Relaxed structures: P41212 TeO2(101) on Pmn21 Te2SO7(010)

1 cell of TeO2(101) on 1 of Te2SO7(010), with [010] along [001]; the film is strained by −1.7% and −3.7% in the plane and +2.7% along its normal. The learned potential PET-MAD placed the film on the substrate, for up to three pairs of terminations. DFT then relaxed up to 6 Å on each side of the interface, with the rest of the substrate held and the rest of the film rigid, and the same atoms of each slab alone.

The interface (82 O, 6 S and 32 Te atoms), relaxed in r2SCAN+rVV10:
120
Lattice="4.5979 0 0 0 8.8242 0 0 0 57.6" pbc="T T F"
O 0.319 4.415 6.706
S 4.328 4.416 7.994
O 3.463 3.195 8.209
O 3.466 5.638 8.211
O 0.731 4.413 9.125
Te 2.303 2.673 9.977
Te 2.296 6.148 9.985
O 3.974 1.97 10.592
O 2.817 4.411 10.647
O 3.965 6.855 10.6
O 1.686 2.403 11.9
O 1.678 6.41 11.907
O 0.513 8.822 11.937
Te 4.594 1.777 12.507
Te 4.589 7.047 12.512
O 0.136 4.412 13.504
O 3.021 0 13.634
O 1.102 1.22 14.424
O 1.102 7.604 14.424
S 1.938 0 14.629
S 4.237 4.412 14.875
O 3.401 3.192 15.08
O 3.401 5.632 15.08
O 0.722 4.412 15.871
O 2.435 0 16
Te 2.282 2.643 16.978
Te 2.282 6.181 16.978
O 4.002 2.091 17.563
O 2.716 4.412 17.587
O 4.002 6.733 17.563
O 0.418 0 18.848
O 1.703 2.321 18.872
O 1.703 6.503 18.872
Te 4.58 1.769 19.457
Te 4.58 7.055 19.457
O 0.136 4.412 20.435
O 3.021 0 20.564
O 1.102 1.22 21.355
O 1.102 7.604 21.355
S 1.938 0 21.56
S 4.237 4.412 21.805
O 3.401 3.192 22.011
O 3.401 5.632 22.011
O 0.722 4.412 22.801
O 2.434 0 22.935
Te 2.281 2.637 23.916
Te 2.272 6.177 23.916
O 3.969 2.016 24.523
O 2.783 4.407 24.496
O 3.958 6.803 24.521
O 1.657 2.423 25.819
O 1.645 6.371 25.815
O 0.49 8.809 25.757
Te 4.588 1.719 26.42
Te 4.577 7.074 26.423
O 3.002 8.802 27.223
O 1.162 1.193 28.201
O 1.152 7.585 28.187
S 2.024 8.794 28.378
O 2.665 8.78 29.645
O 3.718 2.499 31.423
Te 4.58 0.756 31.612
O 0.66 7.504 31.724
O 3.725 5.196 31.892
Te 2.474 3.846 32.304
O 3.166 0.048 32.631
O 0.921 1.44 33.177
Te 0.016 6.532 33.189
O 1.353 5.227 33.501
O 3.027 3.246 34.017
Te 2.181 0.583 34.4
O 1.457 7.696 34.376
Te 4.467 3.604 35.565
O 3.889 5.387 35.7
O 0.638 1.036 35.783
O 3.357 7.982 36.267
Te 2.289 6.44 36.579
O 3.225 2.722 36.692
Te 0.01 0.395 37.45
O 0.932 4.122 37.351
O 1.032 7.647 37.754
O 1.624 1.381 38.319
O 2.936 5.852 38.282
Te 2.149 3.209 38.481
Te 4.447 6.132 39.718
O 0.637 3.483 39.915
O 3.917 7.958 39.873
O 3.329 1.694 40.452
Te 2.307 0.124 40.749
O 3.225 5.221 40.846
O 0.932 6.62 41.505
Te 0.01 2.893 41.604
O 1.032 1.321 41.908
O 2.936 8.351 42.436
O 1.624 3.879 42.473
Te 2.149 5.707 42.635
Te 4.447 8.63 43.873
O 3.917 1.632 44.027
O 0.637 5.981 44.069
O 3.329 4.192 44.606
Te 2.307 2.622 44.903
O 3.225 7.719 45
O 0.932 0.293 45.659
Te 0.01 5.391 45.758
O 1.073 3.845 46.092
O 2.958 1.972 46.569
O 1.616 6.44 46.638
Te 2.176 8.235 46.798
Te 4.465 2.433 47.982
O 3.758 4.159 47.972
O 0.715 8.585 48.336
O 3.637 6.609 48.847
Te 2.293 5.299 49.145
O 3.14 1.6 49.166
O 0.79 2.984 49.811
Te 0.163 7.987 50.065
O 1.411 6.625 50.462
O 2.939 4.309 50.612
Te 2.256 2.275 50.781
O 1.403 0.514 50.946

The strained slab of P41212 TeO2(101) alone (40 O and 20 Te atoms), relaxed in r2SCAN+rVV10:
60
Lattice="4.5979 0 0 0 8.8242 0 0 0 33.6" pbc="T T F"
O 3.641 2.454 7.061
Te 4.488 0.702 7.216
O 0.588 7.491 7.365
O 3.675 5.16 7.536
Te 2.415 3.816 7.927
O 3.048 0 8.199
O 0.82 1.383 8.788
Te 4.546 6.499 8.827
O 1.292 5.207 9.133
O 2.951 3.216 9.649
Te 2.103 0.549 10.006
O 1.39 7.658 10.013
Te 4.409 3.579 11.185
O 3.836 5.365 11.321
O 0.592 1.014 11.404
O 3.301 7.963 11.888
Te 2.234 6.418 12.203
O 3.17 2.7 12.315
O 0.878 4.099 12.974
Te 4.554 0.372 13.073
O 0.977 7.625 13.377
O 1.57 1.359 13.942
O 2.882 5.83 13.904
Te 2.095 3.186 14.104
Te 4.393 6.109 15.341
O 0.582 3.46 15.538
O 3.862 7.936 15.496
O 3.274 1.671 16.075
Te 2.253 0.101 16.372
O 3.17 5.198 16.469
O 0.878 6.597 17.128
Te 4.554 2.87 17.227
O 0.977 1.299 17.531
O 1.57 3.857 18.096
O 2.882 8.328 18.058
Te 2.095 5.684 18.257
Te 4.393 8.607 19.495
O 3.862 1.61 19.65
O 0.582 5.958 19.692
O 3.274 4.169 20.229
Te 2.253 2.599 20.526
O 3.17 7.696 20.623
O 0.878 0.271 21.282
Te 4.554 5.368 21.381
O 1.019 3.822 21.715
O 2.903 1.95 22.191
O 1.561 6.417 22.261
Te 2.121 8.212 22.421
Te 4.41 2.411 23.605
O 3.703 4.136 23.595
O 0.66 8.562 23.959
O 3.583 6.587 24.47
O 3.086 1.577 24.789
Te 2.238 5.276 24.767
O 0.735 2.961 25.434
Te 0.109 7.964 25.688
O 1.357 6.602 26.084
O 2.885 4.287 26.235
Te 2.202 2.252 26.404
O 1.349 0.491 26.568
